Relaxed crystal structures

HgZn4TeSe4 (Imm2), relaxed in r2SCAN:
{"group": "Imm2", "cell": {"a": 4.118, "b": 20.838, "c": 5.823}, "sites": [["Hg", "2a", 0, 0, 0], ["Zn", "4d", 0, 0.2032, -0.0387], ["Zn", "4d", 0, 0.3896, -0.04], ["Se", "4d", 0, 0.1113, 0.2256], ["Se", "4d", 0, 0.2972, 0.2222], ["Te", "2b", 0, 0.5, 0.1775]]}

HgZn4Se4S (Imm2), relaxed in r2SCAN:
{"group": "Imm2", "cell": {"a": 4.032, "b": 20.134, "c": 5.733}, "sites": [["Hg", "2a", 0, 0, 0], ["Zn", "4d", 0, 0.2033, 0.0157], ["Zn", "4d", 0, 0.4007, 0.0157], ["Se", "4d", 0, 0.106, 0.2729], ["Se", "4d", 0, 0.3016, 0.2696], ["S", "2b", 0, 0.5, 0.2225]]}

Hg4CdSe4S (Imm2), relaxed in r2SCAN:
{"group": "Imm2", "cell": {"a": 4.326, "b": 21.643, "c": 6.12}, "sites": [["Cd", "2a", 0, 0, 0], ["Hg", "4d", 0, 0.2013, 0.0271], ["Hg", "4d", 0, 0.4047, 0.0214], ["Se", "4d", 0, 0.0974, 0.2662], ["Se", "4d", 0, 0.3026, 0.2706], ["S", "2b", 0, 0.5, 0.2748]]}

CdZn4TeSe4 (Imm2), relaxed in r2SCAN:
{"group": "Imm2", "cell": {"a": 4.112, "b": 20.845, "c": 5.812}, "sites": [["Cd", "2a", 0, 0, 0], ["Zn", "4d", 0, 0.2031, -0.0406], ["Zn", "4d", 0, 0.3898, -0.0414], ["Se", "4d", 0, 0.1108, 0.2224], ["Se", "4d", 0, 0.2972, 0.2195], ["Te", "2b", 0, 0.5, 0.1788]]}

HgZn3Se4 (P-43m), relaxed in r2SCAN:
{"group": "P-43m", "cell": {"a": 5.792}, "sites": [["Hg", "1a", 0, 0, 0], ["Zn", "3c", 0, 0.5, 0.5], ["Se", "4e", 0.2631, 0.2631, 0.2631]]}

HgZn3Se4 (P-43m), relaxed in LDA:
{"group": "P-43m", "cell": {"a": 5.689}, "sites": [["Hg", "1a", 0, 0, 0], ["Zn", "3c", 0, 0.5, 0.5], ["Se", "4e", 0.2631, 0.2631, 0.2631]]}
